Relaxed point defects in BaGe4O9 (P321)

Each is one defect in a periodic cell, named by the atoms that it adds and removes. Nearby atoms may have rearranged, and its site needn't be the most stable one. Unless it was free, the lattice is the bulk crystal's, which may come from another functional.

P in place of one O atom (Ba6Ge24O53P, charge +2, atomic moments summing to 0.8 μB), loosely relaxed in r2SCAN:
84
Lattice="0 0 -9.5087 5.8248 -10.0889 0 -5.8248 -10.0889 0" pbc="T T T"
Ba -1.927 -3.367 -9.492
Ge 5.571 -10.144 -9.362
O -0.014 -8.221 -9.07
Ge 0.15 -13.401 -9.006
O 1.278 -5.976 -9.028
O -1.439 -5.932 -8.995
O -4.478 -10.561 -8.58
O -0.241 -18.627 -8.421
O 4.425 -11.072 -8.295
O 0.824 -3.24 -8.239
O 2.573 -8.977 -8.137
O 1.562 -12.761 -7.964
O -3.282 -8.025 -8.035
O -0.896 -12.359 -7.778
O -0.248 -14.811 -7.707
Ge 1.207 -4.892 -7.652
Ge 0.915 -8.502 -7.601
Ge -2.173 -6.682 -7.598
Ge -4.054 -11.967 -7.478
Ge -4.814 -8.39 -7.188
O 2.933 -5.149 -7.224
O 2.732 -15.344 -7.069
Ge 3.458 -10.147 -7.141
O 0.072 -10.003 -7.118
Ge -1.879 -13.731 -6.85
Ge 0.767 -11.648 -6.794
Ge 1.026 -15.339 -6.573
O -1.178 -7.534 -6.424
O 1.43 -7.35 -6.371
O -0.041 -5.068 -6.414
O 0.524 -17.015 -6.249
O 2.43 -11.156 -6.13
O 4.492 -9.318 -5.966
O -4.499 -9.58 -5.896
O 0.155 -1.878 -5.485
O -0.068 -11.947 -5.264
Ge 0.065 -6.591 -5.332
O 1.236 -14.351 -5.155
O -1.382 -14.306 -5.232
Ge 5.694 -10.098 -4.87
Ba -1.78 -9.947 -4.915
Ba 3.837 -6.779 -4.878
Ba 3.631 -13.427 -4.731
P 1.371 -2.511 -4.627
O 0.016 -8.142 -4.252
O -1.258 -5.819 -4.278
O 1.405 -5.831 -4.265
Ge -0.108 -13.461 -4.188
O -4.188 -11.175 -3.782
O -0.112 -18.749 -3.709
O 4.606 -10.99 -3.662
O -3.232 -7.837 -3.591
O 2.757 -8.866 -3.269
O 0.752 -3.198 -3.26
O 1.345 -12.799 -3.161
O -1.378 -12.549 -3.13
O -0.267 -14.935 -2.96
Ge -2.089 -6.601 -2.951
Ge 1.048 -8.485 -2.885
Ge 1.134 -5.028 -2.734
Ge -4.635 -8.287 -2.582
O 2.775 -15.242 -2.529
Ge 3.79 -10.05 -2.402
O 0.241 -9.996 -2.392
O 2.809 -4.876 -2.179
Ge -4.536 -11.486 -1.995
Ge 1.067 -11.531 -1.987
Ge 1.105 -15.306 -1.921
Ge -2.049 -13.511 -1.819
O 1.305 -7.132 -1.771
O -1.349 -7.533 -1.653
O -4.167 -9.71 -1.618
O -0.227 -5.065 -1.617
O 0.76 -17.035 -1.508
O 2.749 -11.181 -1.5
O -3.196 -12.261 -1.171
O 4.654 -9.164 -1.136
O -0.215 -1.494 -1.096
O 0.078 -11.917 -0.607
Ge -0.102 -6.645 -0.548
O 1.367 -14.413 -0.436
O -1.314 -14.153 -0.359
Ba -1.817 -10.019 -0.082
Ba 3.826 -6.706 -0.053

Na in place of one Ba atom (Ba5Ge24NaO54, charge +1), loosely relaxed in r2SCAN:
84
Lattice="0 0 -9.5087 5.8248 -10.0889 0 -5.8248 -10.0889 0" pbc="T T T"
Ge 0.02 -13.612 -8.91
O -1.259 -5.791 -8.853
O 1.398 -6.052 -8.803
O -0.342 -8.072 -8.572
O -0.172 -18.608 -8.499
O -4.428 -10.647 -8.469
O 0.376 -15.265 -8.354
O 1.325 -12.484 -8.404
O 4.572 -10.996 -8.427
O 2.541 -9.036 -8.082
O -3.227 -7.923 -8.097
O 0.625 -3.28 -8.045
Ge -1.897 -6.835 -7.568
O -0.918 -12.804 -7.528
Ge 1.131 -4.908 -7.507
Ge 0.903 -8.671 -7.443
Ge -4.76 -8.326 -7.264
Ge -4.808 -11.813 -7.206
Ge 3.591 -10.199 -7.183
O -2.95 -14.937 -7.059
O 0.074 -10.175 -7.061
O -2.815 -5.378 -6.898
Ge 1.265 -15.431 -6.816
Ge 0.816 -11.789 -6.767
Ge -2.178 -13.457 -6.466
O 2.572 -11.422 -6.359
O 0.547 -16.955 -6.289
O -3.283 -12.103 -6.281
O 0.027 -5.226 -6.181
O -1.308 -7.608 -6.092
O 1.374 -7.58 -6.126
O -4.494 -9.487 -5.974
O 1.115 -13.918 -5.919
O 4.428 -9.269 -5.922
O -0.185 -1.547 -5.926
O -0.096 -11.859 -5.208
Ge 0.036 -6.773 -5.092
O -1.545 -14.114 -4.973
Ba -2.013 -9.98 -4.86
Ba -1.867 -3.38 -4.929
Ge 5.748 -10.078 -4.835
Ba 3.86 -6.819 -4.831
Ge 0.1 -13.486 -4.383
O 1.416 -6.118 -3.994
O -1.218 -5.858 -4.017
O -0.147 -8.269 -3.926
O -0.2 -18.608 -3.735
O 4.583 -11.03 -3.672
O -4.462 -10.644 -3.743
O 0.318 -15.189 -3.647
O 1.658 -12.9 -3.517
O 2.561 -9.078 -3.258
O -3.305 -7.812 -3.302
O 0.649 -3.272 -3.341
O -0.72 -12.782 -2.77
Ge 1.157 -4.884 -2.776
Ge -2.033 -6.7 -2.709
Ge 0.953 -8.648 -2.619
Ge 0.986 -18.329 -2.46
Ge -4.798 -11.814 -2.479
O 0.078 -10.279 -2.353
Ge 3.657 -10.217 -2.408
O -2.925 -14.874 -2.294
Ge 1.165 -15.284 -2.121
Ge 1.068 -12.117 -2.036
O -2.901 -5.263 -2.032
Ge -2.109 -13.371 -1.826
O -3.186 -12.003 -1.7
O 2.693 -11.468 -1.567
O 0.481 -16.823 -1.538
O 0.039 -5.194 -1.462
O -1.247 -7.614 -1.434
O 1.379 -7.643 -1.25
O -4.485 -9.41 -1.203
O 4.478 -9.263 -1.166
O -0.123 -1.554 -1.152
O 1.054 -13.783 -1.041
O 0.118 -10.94 -0.971
Ge 0.009 -6.713 -0.355
O -1.501 -13.962 -0.283
Ge 5.795 -10.075 -0.068
Na -2.35 -9.547 -0.147
Ba 3.843 -6.826 -0.043
Ba -1.847 -3.328 -0.041

Na in place of one Ba atom (Ba5Ge24NaO54, charge +3), loosely relaxed in r2SCAN:
84
Lattice="0 0 -9.5087 5.8248 -10.0889 0 -5.8248 -10.0889 0" pbc="T T T"
Ba -1.79 -16.824 -9.415
Ge 0.167 -6.747 -9.449
Ba -1.853 -3.416 -9.383
Ge 0.04 -13.336 -9.317
O 0.829 -14.82 -8.583
O 4.507 -10.991 -8.555
O -1.24 -5.94 -8.563
O -0.169 -18.702 -8.523
O -1.582 -13.378 -8.52
O 0.966 -12.041 -8.497
O -4.449 -10.721 -8.508
O -0.116 -8.272 -8.472
O 1.506 -6.068 -8.404
O -3.206 -8.052 -8.029
O 0.637 -3.314 -8.003
O 2.672 -8.819 -7.848
Ge -4.799 -8.342 -7.262
Ge -2.165 -6.816 -7.339
Ge -4.707 -11.849 -7.201
Ge 3.736 -10.13 -7.23
Ge 1.033 -8.628 -7.183
Ge 1.21 -4.795 -7.234
Ge 1.034 -15.168 -6.852
Ge -1.889 -13.406 -6.776
Ge 1.036 -11.751 -6.753
O 0.406 -16.862 -6.628
O -3.025 -5.422 -6.631
O -3.027 -14.796 -6.48
O -3.098 -12.088 -6.479
O 2.79 -11.439 -6.476
O 0.422 -10.081 -6.402
O -0.637 -14.68 -5.996
O 1.475 -13.498 -5.996
O -0.638 -12.238 -5.962
O -1.329 -7.599 -5.957
O -4.453 -9.463 -5.938
O 4.572 -9.263 -5.941
O 0.005 -5.031 -5.941
O -0.114 -1.592 -5.941
O 1.301 -7.489 -5.805
Ge -0.098 -6.583 -5.086
Ba -1.798 -16.891 -4.962
Ba -2.076 -10.141 -4.896
Ba -1.899 -3.305 -4.836
Ge -0.024 -0.062 -4.839
Ge 0.081 -13.491 -4.636
O -1.528 -13.324 -3.776
O 0.998 -12.1 -3.826
O -4.474 -10.853 -3.757
O -1.282 -5.928 -3.838
O -0.178 -18.714 -3.739
O 0.838 -14.889 -3.734
O 4.446 -11.013 -3.72
O 1.181 -6.418 -3.542
O 2.822 -8.656 -3.379
O -3.303 -7.962 -3.263
O 0.58 -3.463 -3.181
O -0.158 -8.894 -3.035
Ge 1.405 -8.009 -2.624
Ge -2.277 -6.701 -2.628
Ge 3.685 -10.004 -2.51
Ge 0.936 -18.381 -2.424
Ge 1.126 -4.94 -2.394
Ge 1.074 -1.87 -2.425
Ge -1.931 -13.463 -2.073
Ge 1.025 -11.905 -2.097
Ge 0.997 -15.148 -1.994
O -2.986 -14.984 -1.989
O -0.93 -8.974 -1.801
O 0.365 -16.824 -1.728
O -3.148 -12.225 -1.652
O 2.207 -10.682 -1.686
O -3.047 -5.423 -1.723
O -1.23 -7.614 -1.363
O 1.554 -13.434 -1.258
O -0.58 -12.013 -1.263
O -0.654 -14.522 -1.197
O -4.46 -9.491 -1.22
O 4.541 -9.207 -1.21
O -0.153 -1.618 -1.187
O -0.023 -5.307 -1.124
O 1.536 -7.525 -0.984
Na -2.493 -10.416 -0.169
Ge -0.024 -0.05 -0.11

Na in place of one Ba atom (Ba5Ge24NaO54, atomic moments summing to 0.9 μB), loosely relaxed in r2SCAN:
84
Lattice="0 0 -9.5087 5.8248 -10.0889 0 -5.8248 -10.0889 0" pbc="T T T"
Ge 5.788 -10.107 -9.471
Ba 3.895 -6.756 -9.397
Na -1.546 -10.205 -9.234
O -0.034 -8.258 -9.092
Ge -0.029 -13.426 -9.014
O -1.487 -5.934 -9.046
O 1.242 -5.946 -9.029
O -0.214 -18.653 -8.395
O 4.482 -10.996 -8.423
O -4.472 -10.613 -8.301
O 0.673 -3.209 -8.167
O 2.574 -8.928 -8.056
O -3.34 -8 -8.017
O -0.142 -15.008 -7.945
O 1.389 -12.802 -7.924
O -1.208 -12.545 -7.855
Ge 1.103 -4.864 -7.653
Ge 0.86 -8.475 -7.579
Ge -2.181 -6.728 -7.633
O -2.984 -14.966 -7.238
Ge 3.625 -10.076 -7.171
O 0.091 -10.035 -7.161
Ge -4.769 -11.885 -7.118
Ge -4.822 -8.418 -7.113
O -3.047 -5.276 -7.058
Ge 0.905 -11.563 -6.764
Ge 1.032 -15.344 -6.675
Ge -2.114 -13.502 -6.691
O -1.071 -7.574 -6.552
O 1.437 -7.283 -6.371
O -0.116 -5.068 -6.4
O 0.52 -16.994 -6.21
O -3.3 -12.274 -6.171
O 2.577 -11.169 -6.212
O 4.568 -9.267 -5.911
O -0.201 -1.655 -5.882
O -4.46 -9.554 -5.801
O -1.369 -14.269 -5.294
O 1.249 -14.308 -5.26
O -0.071 -11.907 -5.333
Ge 0.022 -6.599 -5.319
Ba 3.758 -13.467 -4.854
Ba 3.841 -6.828 -4.876
Ge -0.065 -0.147 -4.748
Ba -2.013 -10.159 -4.558
O -1.453 -5.964 -4.384
Ge -0.043 -13.41 -4.28
O -0.01 -8.162 -4.28
O 1.293 -5.712 -4.244
O 4.45 -11.07 -3.677
O -4.51 -10.968 -3.686
O -0.253 -18.783 -3.612
O -3.409 -7.918 -3.402
O 2.69 -8.879 -3.295
O 1.333 -12.758 -3.184
O -1.393 -12.619 -3.185
O -0.262 -14.876 -3.039
Ge -2.192 -6.676 -2.965
Ge 0.979 -8.545 -2.895
O 2.741 -15.275 -2.512
O 0.194 -10.069 -2.482
Ge 1.375 -5.264 -2.542
Ge 0.977 -18.394 -2.402
Ge 3.732 -10.06 -2.425
O 3.162 -5.525 -2.378
O -3.84 -13.461 -2.266
Ge -1.967 -13.949 -2.165
Ge -4.376 -11.679 -2.079
Ge 1.071 -15.265 -1.921
Ge 0.995 -11.564 -1.921
O 1.282 -7.194 -1.755
O -1.321 -7.543 -1.724
O -0.141 -5.078 -1.648
O 0.551 -16.916 -1.479
O 2.679 -11.167 -1.467
O -2.783 -11.047 -1.533
O -4.453 -9.503 -1.161
O 4.581 -9.219 -1.124
O 0.015 -1.599 -1.044
O 1.312 -14.213 -0.554
Ge -0.155 -6.691 -0.552
O -1.438 -14.171 -0.506
O 0.005 -11.869 -0.522
Ba 3.893 -13.392 -0.054

Na in place of one Ba atom (Ba5Ge24NaO54, charge +2, atomic moments summing to 0.9 μB), loosely relaxed in r2SCAN:
84
Lattice="0 0 -9.5087 5.8248 -10.0889 0 -5.8248 -10.0889 0" pbc="T T T"
O -1.569 -12.198 -9.477
Ge 0.034 -13.397 -9.055
O 1.334 -14.705 -8.762
O -0.236 -8.249 -8.679
O 1.363 -6.139 -8.715
O -1.219 -5.817 -8.722
O -0.184 -18.717 -8.521
O 4.582 -11.026 -8.516
O -4.357 -10.711 -8.5
O 0.794 -11.925 -8.411
O -3.235 -7.841 -8.16
O 2.586 -8.988 -8.014
O 0.596 -3.372 -8.026
O -0.785 -14.123 -7.599
Ge 1.039 -18.254 -7.362
Ge 0.962 -8.466 -7.405
Ge -2.009 -6.742 -7.447
Ge 1.032 -5.007 -7.399
Ge -4.669 -11.933 -7.287
Ge 3.683 -10.19 -7.255
Ge 1.152 -15.212 -7.032
O 0.245 -16.723 -6.79
O 2.69 -4.922 -6.791
Ge 0.894 -11.474 -6.719
O -2.942 -5.432 -6.708
O -3.022 -12.13 -6.582
Ge -2.076 -13.615 -6.475
O 2.676 -11.503 -6.49
O 0.333 -9.837 -6.482
O -1.29 -7.614 -6.097
O 1.37 -7.306 -6.144
O -0.157 -5.183 -6.11
O -4.406 -9.176 -5.97
O 0.028 -1.495 -5.96
O 4.462 -9.322 -5.915
O 1.189 -14.102 -5.664
O -0.455 -12.122 -5.744
Ge -5.72 -9.976 -4.979
Ge -0.043 -6.721 -5.01
Ba -1.955 -3.46 -5.007
O -1.566 -14.226 -4.902
Ba 3.757 -6.836 -4.893
Ba -1.973 -9.954 -4.833
Ge 0.02 -13.39 -4.45
O 1.349 -6.062 -3.958
O -0.12 -8.267 -3.925
O -1.314 -5.832 -3.904
O 1.498 -12.459 -3.839
O -4.368 -10.689 -3.807
O -0.202 -18.659 -3.727
O 4.762 -11.084 -3.627
O 0.621 -3.327 -3.405
O 2.619 -9.031 -3.321
O -3.374 -7.748 -3.288
O -0.077 -14.816 -3.117
O -0.965 -12.453 -3.036
Ge 0.489 -1.674 -2.809
Ge 1.114 -4.893 -2.688
Ge 0.973 -8.678 -2.628
Ge -2.219 -6.579 -2.6
Ge 3.746 -10.104 -2.466
Ge 0.967 -18.323 -2.415
Ge 1.164 -11.77 -2.254
O -2.966 -14.959 -2.216
Ge -1.575 -13.906 -2.195
O 0.287 -10.246 -2.055
O 2.664 -15.229 -1.969
O 2.834 -11.402 -1.69
Ge 0.909 -15.181 -1.615
O 0.417 -16.899 -1.456
O -1.384 -7.501 -1.363
O 0.014 -5.142 -1.354
O 1.353 -7.549 -1.341
O 1.051 -13.197 -1.164
O -4.408 -9.446 -1.225
O 4.617 -9.265 -1.212
O 0.04 -1.657 -1.131
O -2.422 -12.582 -0.912
O -0.769 -14.673 -0.722
Ge -0.025 -6.751 -0.322
Ge -5.738 -10.139 -0.091
Na -2.279 -9.442 -0.121
Ba -1.857 -3.372 -0.068
Ba 3.769 -6.948 -0.006

K in place of one Ba atom (Ba5Ge24KO54, charge -1), loosely relaxed in r2SCAN:
84
Lattice="0 0 -9.5087 5.8248 -10.0889 0 -5.8248 -10.0889 0" pbc="T T T"
Ge 0.031 -13.437 -9.002
O 1.348 -5.971 -8.965
O -1.312 -5.918 -8.98
O -0.072 -8.237 -8.906
O -0.192 -18.622 -8.426
O 4.538 -10.995 -8.395
O -4.466 -10.637 -8.364
O 2.651 -8.982 -8.056
O -3.302 -7.927 -8.112
O 0.616 -3.236 -8.105
O 1.455 -12.745 -7.974
O -0.079 -15.001 -7.941
O -1.137 -12.554 -7.82
Ge 0.976 -8.57 -7.55
Ge -2.097 -6.715 -7.628
Ge 1.117 -4.883 -7.612
O -2.97 -14.939 -7.202
Ge -4.774 -8.339 -7.186
Ge -4.78 -11.862 -7.143
Ge 3.695 -10.108 -7.123
O -2.98 -5.233 -7.132
O 0.174 -10.058 -7.002
Ge 1.118 -15.317 -6.695
Ge -2.086 -13.484 -6.671
Ge 0.969 -11.624 -6.698
O -1.247 -7.572 -6.347
O 1.415 -7.372 -6.322
O -0.066 -5.129 -6.333
O 0.597 -16.958 -6.224
O -3.286 -12.237 -6.213
O 2.656 -11.222 -6.174
O -4.411 -9.48 -5.885
O 4.569 -9.197 -5.886
O -0.164 -1.544 -5.873
O -1.36 -14.265 -5.277
O 1.327 -14.237 -5.328
O -0.026 -11.963 -5.289
Ge 0.022 -6.678 -5.268
Ba 3.876 -13.415 -4.758
Ge -5.824 -10.088 -4.768
Ba -1.922 -10.081 -4.77
Ba 3.893 -6.77 -4.775
Ge -0.008 -13.502 -4.239
O -0.043 -8.198 -4.185
O -1.314 -5.892 -4.226
O 1.363 -5.946 -4.185
O -0.155 -18.635 -3.66
O -4.406 -10.701 -3.658
O 4.584 -10.988 -3.637
O 2.687 -8.956 -3.345
O -3.273 -7.923 -3.345
O 0.594 -3.223 -3.295
O -0.108 -15.06 -3.185
O 1.399 -12.853 -3.166
O -1.256 -12.602 -3.143
Ge -2.074 -6.68 -2.851
Ge 1.003 -8.584 -2.829
Ge 1.113 -4.865 -2.823
O 0.192 -10.139 -2.532
Ge 3.717 -10.083 -2.392
Ge -4.757 -8.306 -2.404
O -2.979 -5.21 -2.382
O -2.997 -14.942 -2.339
Ge -4.787 -11.827 -2.349
Ge 0.98 -11.626 -1.962
Ge 1.119 -15.283 -1.942
Ge -2.122 -13.45 -1.867
O -1.234 -7.605 -1.622
O -0.096 -5.199 -1.593
O 2.66 -11.207 -1.477
O 1.42 -7.467 -1.532
O 0.644 -16.937 -1.436
O -3.325 -12.231 -1.403
O -4.467 -9.538 -1.183
O 4.529 -9.173 -1.12
O -0.212 -1.534 -1.113
O 1.344 -14.218 -0.569
O -0.038 -11.924 -0.576
O -1.343 -14.215 -0.493
Ge 0.007 -6.749 -0.51
Ba 3.884 -13.429 -0.009
K -1.992 -10.078 -0.02
Ge 5.788 -10.08 -0.011
Ba 3.884 -6.735 -0.009

K in place of one Ba atom (Ba5Ge24KO54, charge +1), loosely relaxed in r2SCAN:
84
Lattice="0 0 -9.5087 5.8248 -10.0889 0 -5.8248 -10.0889 0" pbc="T T T"
Ge 0.014 -13.614 -8.921
O -1.264 -5.787 -8.859
O 1.415 -6.016 -8.809
O -0.307 -8.031 -8.567
O -0.19 -18.609 -8.493
O -4.47 -10.656 -8.454
O 0.375 -15.262 -8.363
O 1.311 -12.479 -8.415
O 4.545 -11.002 -8.424
O 2.544 -9.025 -8.077
O -3.264 -7.865 -8.086
O 0.611 -3.281 -8.025
O -0.937 -12.795 -7.551
Ge -1.907 -6.816 -7.565
Ge 1.133 -4.903 -7.493
Ge 0.91 -8.661 -7.437
Ge -4.781 -8.309 -7.259
Ge 3.586 -10.192 -7.177
Ge 0.997 -1.727 -7.191
O 0.06 -10.171 -7.102
O -2.954 -14.929 -7.033
O -2.815 -5.352 -6.889
Ge 1.262 -15.425 -6.822
Ge 0.81 -11.778 -6.777
Ge -2.181 -13.442 -6.464
O 2.557 -11.41 -6.356
O 0.522 -16.934 -6.285
O -3.283 -12.085 -6.291
O 0.015 -5.236 -6.184
O -1.313 -7.612 -6.101
O 1.375 -7.582 -6.112
O -4.502 -9.465 -5.967
O 1.096 -13.904 -5.939
O 4.419 -9.263 -5.915
O -0.194 -1.541 -5.911
O -0.116 -11.851 -5.227
Ge 0.026 -6.779 -5.09
O -1.55 -14.098 -4.969
Ba -2.035 -9.968 -4.854
Ba -1.859 -3.372 -4.923
Ge 5.745 -10.065 -4.83
Ba 3.85 -6.818 -4.816
Ge 0.098 -13.476 -4.393
O 1.399 -6.113 -3.994
O -1.234 -5.861 -4.028
O -0.15 -8.278 -3.93
O -0.205 -18.595 -3.732
O 0.322 -15.182 -3.656
O 4.59 -11.017 -3.668
O -4.461 -10.638 -3.745
O 1.661 -12.889 -3.551
O 0.657 -3.262 -3.356
O -3.3 -7.827 -3.279
O 2.531 -9.099 -3.247
O -0.705 -12.773 -2.773
Ge 1.158 -4.871 -2.782
Ge -2.031 -6.7 -2.71
Ge 0.931 -8.633 -2.596
Ge 0.981 -18.339 -2.454
Ge -4.811 -11.804 -2.479
Ge 3.65 -10.218 -2.409
O -2.912 -14.885 -2.33
O 0.044 -10.249 -2.307
Ge 1.165 -15.298 -2.129
Ge 1.106 -12.152 -2.041
O -2.903 -5.269 -2.033
Ge -2.103 -13.384 -1.856
O -3.186 -12.022 -1.724
O 2.74 -11.525 -1.598
O 0.475 -16.827 -1.54
O -1.18 -7.588 -1.465
O 0.056 -5.154 -1.451
O 1.408 -7.61 -1.253
O -4.532 -9.438 -1.213
O 4.442 -9.271 -1.147
O -0.127 -1.571 -1.144
O 1.062 -13.796 -1.05
O 0.221 -10.958 -0.966
Ge 0.031 -6.683 -0.355
O -1.503 -13.96 -0.303
Ge 5.769 -10.083 -0.062
K -2.108 -9.922 -0.063
Ba 3.845 -6.831 -0.042
Ba -1.838 -3.327 -0.032

K in place of one Ba atom (Ba5Ge24KO54, charge +3), loosely relaxed in r2SCAN:
84
Lattice="0 0 -9.5087 5.8248 -10.0889 0 -5.8248 -10.0889 0" pbc="T T T"
Ba 3.807 -6.951 -9.458
Ba -1.907 -3.379 -9.504
K -2.028 -9.74 -9.313
O -1.34 -5.946 -9.091
O 0.05 -8.195 -9.019
O 1.402 -5.873 -8.966
Ge -0.102 -13.613 -8.819
O -0.219 -18.721 -8.39
O 4.619 -11.064 -8.436
O -4.375 -10.652 -8.345
O -3.395 -7.728 -8.225
O 1.294 -12.659 -8.078
O 2.673 -9.045 -8.075
O 0.659 -3.24 -7.99
O -1.324 -12.659 -7.832
O -0.159 -15.053 -7.708
Ge -2.076 -6.655 -7.673
Ge 1.008 -8.547 -7.615
Ge 1.132 -4.904 -7.539
Ge 3.776 -10.144 -7.19
Ge -4.744 -8.323 -7.246
O -2.971 -5.168 -7.165
Ge -4.741 -11.84 -7.104
O 0.151 -10.012 -7.078
O 2.795 -4.876 -6.867
Ge 1.015 -11.512 -6.769
Ge 1.174 -15.449 -6.643
Ge -2.172 -13.449 -6.507
O -1.319 -7.634 -6.423
O 1.384 -7.322 -6.409
O -0.218 -5.216 -6.439
O 2.715 -11.286 -6.277
O 0.613 -17.039 -6.158
O -3.304 -12.159 -6.078
O -4.347 -9.445 -5.943
O 4.523 -9.209 -5.88
O -0.17 -1.461 -5.868
O 0.029 -11.939 -5.363
Ge -0.066 -6.732 -5.333
O 1.38 -14.45 -5.194
O -1.458 -14.015 -4.951
Ba -1.856 -3.436 -5.029
Ge 0.064 -20.054 -4.886
Ba 3.72 -6.829 -4.885
Ba -1.961 -9.998 -4.819
Ge 0.172 -13.452 -4.397
O -0.005 -8.271 -4.307
O -1.42 -5.951 -4.286
O 1.251 -5.958 -4.264
O -0.253 -18.676 -3.66
O -4.461 -10.641 -3.664
O 4.631 -11.137 -3.458
O 0.619 -3.266 -3.497
O 2.57 -9.065 -3.343
O -3.347 -7.926 -3.302
O 1.314 -12.729 -3.186
O -0.225 -14.74 -2.917
Ge -2.123 -6.703 -2.874
Ge 1.055 -4.896 -2.9
Ge 0.882 -8.471 -2.809
Ge 0.409 -1.689 -2.725
O -1.722 -12.402 -2.56
O 2.807 -5.076 -2.493
Ge 0.99 -18.45 -2.399
Ge 3.656 -10.053 -2.366
O 0.097 -10.044 -2.421
O -3.028 -5.249 -2.305
Ge -1.713 -14.161 -2.044
Ge 1.025 -11.457 -2.019
Ge 1.126 -15.353 -1.772
O -1.025 -7.576 -1.804
O 1.5 -7.346 -1.601
O -0.066 -5.085 -1.584
O 0.423 -16.943 -1.538
O 2.635 -11.197 -1.379
O -1.561 -11.759 -1.272
O -4.419 -9.468 -1.116
O 4.62 -9.277 -1.142
O 0.064 -1.706 -1.029
O -0.218 -12.042 -0.747
O 1.242 -14.231 -0.451
Ge 0.089 -6.658 -0.535
O -1.427 -14.412 -0.364
Ge -5.748 -10.156 -0.008

K in place of one Ba atom (Ba5Ge24KO54, charge +2, atomic moments summing to 0.9 μB), loosely relaxed in r2SCAN:
84
Lattice="0 0 -9.5087 5.8248 -10.0889 0 -5.8248 -10.0889 0" pbc="T T T"
Ba -1.9 -3.366 -9.506
O -1.305 -5.845 -8.959
Ge -0.06 -13.482 -8.852
O -0.098 -8.166 -8.86
O 1.396 -5.986 -8.821
O -0.206 -18.71 -8.521
O 4.594 -11.049 -8.474
O 1.313 -12.375 -8.316
O -4.384 -10.616 -8.344
O -3.25 -7.856 -8.223
O 2.611 -9.035 -8.076
O -1.391 -12.514 -8.004
O 0.722 -3.242 -8.02
Ge -2.062 -6.672 -7.626
Ge 0.984 -8.476 -7.525
Ge 1.232 -4.872 -7.474
Ge -4.725 -8.355 -7.384
O -0.128 -14.538 -7.322
Ge 3.738 -10.147 -7.23
Ge -4.635 -11.866 -7.11
O -2.993 -5.207 -7.07
O -2.902 -14.927 -6.918
O 0.19 -9.938 -6.887
Ge 1.027 -11.485 -6.831
Ge -1.938 -13.435 -6.566
Ge 1.157 -15.418 -6.522
O 0.472 -17.022 -6.443
O 2.724 -11.321 -6.295
O -1.262 -7.508 -6.308
O 1.428 -7.341 -6.253
O -0.037 -5.117 -6.258
O -3.191 -12.19 -6.116
O -4.358 -9.368 -5.987
O 4.507 -9.223 -5.933
O -0.095 -1.468 -5.895
O -0.054 -12.188 -5.63
Ge 0.018 -6.658 -5.186
Ba -1.954 -9.881 -5.051
Ge 0.072 -20.035 -4.955
Ba -1.855 -3.425 -4.975
O 1.357 -14.661 -4.932
O -1.457 -14.113 -4.937
Ba 3.761 -6.787 -4.874
Ge 0.132 -13.489 -4.347
O -0.057 -8.23 -4.155
O -1.341 -5.872 -4.157
O 1.358 -5.99 -4.062
O -0.225 -18.649 -3.753
O -4.478 -10.605 -3.707
O 4.61 -11.196 -3.457
O 0.609 -3.29 -3.459
O 1.321 -12.517 -3.395
O -1.505 -11.974 -3.383
O 2.522 -9.134 -3.29
O -3.315 -7.891 -3.347
Ge -2.131 -6.662 -2.809
Ge 1.173 -4.845 -2.752
Ge 0.429 -1.681 -2.758
O -0.241 -14.545 -2.722
Ge 0.874 -8.545 -2.708
O -2.447 -12.389 -2.527
Ge -4.814 -8.37 -2.483
Ge 3.567 -10.205 -2.35
O 2.748 -15.313 -2.255
O -2.949 -14.987 -2.212
O 0.069 -10.05 -2.144
Ge 0.893 -11.592 -1.954
O 0.372 -16.966 -1.653
Ge 1.083 -15.364 -1.676
Ge -1.641 -13.892 -1.714
O -1.142 -7.52 -1.643
O 1.439 -7.419 -1.48
O -0.001 -5.071 -1.473
O 2.557 -11.336 -1.369
O -4.429 -9.464 -1.175
O 4.58 -9.374 -1.204
O -0.332 -12.478 -0.998
O 0.121 -1.72 -1.048
Ge 0.048 -6.653 -0.443
O 1.292 -14.503 -0.177
O -1.351 -14.589 -0.146
Ge -5.755 -10.174 -0.063
K -1.956 -10.026 -0.096
Ba 3.745 -7.014 -0.091
